Relaxed surfaces of BN3Zr4 (Cmmm)

Miller indices refer to the conventional cell with roughly a = 6.6 Å, b = 9.3 Å, c = 3.3 Å. A slab's termination, or an adsorbate's site, needn't be the most stable one. Unless it was free, the lattice is the bulk crystal's, which may come from another functional.

A (010) slab (3 B, 9 N and 12 Zr atoms), relaxed in r2SCAN with the first 8 atoms held:
24
Lattice="3.2936 0 0 0 6.5955 0 0 0 26.6809" pbc="T T F"
Zr 0 0 12.184
N 1.647 1.649 12.177
Zr 0 3.298 12.169
N 1.647 4.947 12.177
B 0 0 14.511
Zr 1.647 1.667 14.511
N 0 3.298 14.511
Zr 1.647 4.928 14.511
N 1.647 1.618 7.505
N 1.647 4.978 7.505
Zr 0 3.298 7.585
Zr 0 0 7.651
N 0 0 9.775
B 0 3.298 9.82
Zr 1.647 1.651 9.875
Zr 1.647 4.945 9.875
Zr 0 0 16.818
N 1.647 1.651 16.874
Zr 0 3.298 16.851
N 1.647 4.945 16.874
N 0 0 19.127
Zr 1.647 1.597 19.062
Zr 1.647 4.998 19.062
B 0 3.298 19.245

A (201) slab (5 B, 15 N and 20 Zr atoms), relaxed in r2SCAN:
40
Lattice="6.5975 0 0 -0.0123 6.5975 0 0 0 24.3478" pbc="T T F"
B 1.654 1.657 7.383
N 4.931 4.94 7.493
N 4.935 1.666 7.605
Zr 3.303 3.31 7.629
N 1.657 4.938 7.605
Zr 6.562 6.575 7.57
Zr 6.584 3.305 7.652
Zr 3.293 6.59 7.652
N 3.294 3.3 9.744
B 0.001 0.001 9.809
N 3.293 0.003 9.799
N -0.003 3.293 9.799
Zr 1.643 1.646 9.892
Zr 4.957 1.636 9.905
Zr 4.934 4.943 9.869
Zr 1.627 4.96 9.905
Zr 0.014 0.014 12.196
Zr 3.303 0 12.174
N 1.648 1.651 12.174
N 4.947 1.651 12.174
Zr -0.006 3.303 12.174
Zr 3.283 3.289 12.152
N 1.642 4.95 12.174
B 4.941 4.95 12.174
Zr 4.937 1.667 14.442
Zr 1.658 4.94 14.442
N 3.3 0.01 14.548
Zr 1.653 1.656 14.456
N 0.004 3.3 14.548
B 3.296 3.302 14.538
Zr 4.948 4.957 14.479
N 0.003 0.003 14.603
N 4.96 1.637 16.743
Zr 6.589 3.31 16.696
N 1.627 4.963 16.743
Zr 3.298 6.596 16.696
Zr 6.579 6.591 16.719
Zr 3.32 3.326 16.778
N 4.951 4.961 16.855
B 1.643 1.646 16.964
